Monoclinic FrAsH from first principles

The starting structure is a guess, made by putting other elements into another crystal's structure, with its cell estimated from like compounds, by learned potentials and a fit to DFT's volumes.

How was it computed?
The geometry is from r2SCAN (our DFT code, 500 eV cutoff) under symmetry constraints. Single-point runs followed with the hybrid HSE06 (our DFT code). Values from PBEsol (our DFT code) and the machine-learned potential PET-MAD-S 1.6 follow a separate relaxation.

Computing times, on virtual CPUs of a shared AMD EPYC server
Method | k-points | One run
r2SCAN (our DFT code) | 5×5×5 | 46 s on 1 CPU
r2SCAN (VASP) | 5×5×5 | not given
PBEsol (our DFT code) | 5×5×5 | 43 s on 1 CPU
OFR2 (VASP) | 5×5×5 | not given
r2SCAN+SOC (our DFT code) | 5×5×5 | 69 s on 1 CPU
HSE06 (our DFT code) | 3×3×3 | 38 s on 1 CPU
HSEsol (our DFT code) | 3×3×3 | 38 s on 1 CPU
PET-MAD-S 1.6 | n/a | under 1 s on 1 CPU
One run is the wall time to compute the 6-atom cell from scratch, at fixed geometry with those k-points, plus any analysis of its bands, orbitals and charges, which differs between methods. Semilocal runs correct the energies, forces and stresses of HSE06 (our DFT code) and HSEsol (our DFT code) for a coarse k-mesh, and a single run's time leaves them out.

The HSE06 k-mesh is coarse, which can put its gap about 0.1 eV off.

What does the calculation predict?
Band gap (eV): r2SCAN gives 0.69, HSE06 gives 0.99, PBEsol gives 0.25
Formation energy (eV/atom): r2SCAN gives −0.369, PBEsol gives −0.254, PET-MAD-S 1.6 gives −0.344
Volume per atom (Å³): r2SCAN gives 31.18, PBEsol gives 28.66, PET-MAD-S 1.6 gives 30.89
Bulk modulus (GPa): PBEsol gives 11, PET-MAD-S 1.6 gives 11
Harmonic-mean electron mass (m_e): r2SCAN gives 0.344, HSE06 gives 0.322
Harmonic-mean hole mass (m_e): r2SCAN gives 0.65, HSE06 gives 0.62

In r2SCAN the gap is indirect; the valence edge is mainly As p; the conduction edge is mainly Fr s and As p.

What is known of its stability?
At 0 K, PBEsol finds no imaginary vibration at the zone centre.

Where are the atoms?
{"space_group": "C2/m (No. 12)", "abc_angstrom": [12.345, 5.808, 5.223], "angles": [90, 92.48, 90], "sites": [["H", "4i", 0.3386, 0, 0.441], ["As", "4i", 0.573, 0, 0.3419], ["Fr", "4i", 0.1334, 0, 0.7974]]}

Fr has 3 H at 3.18 to 3.21 Å.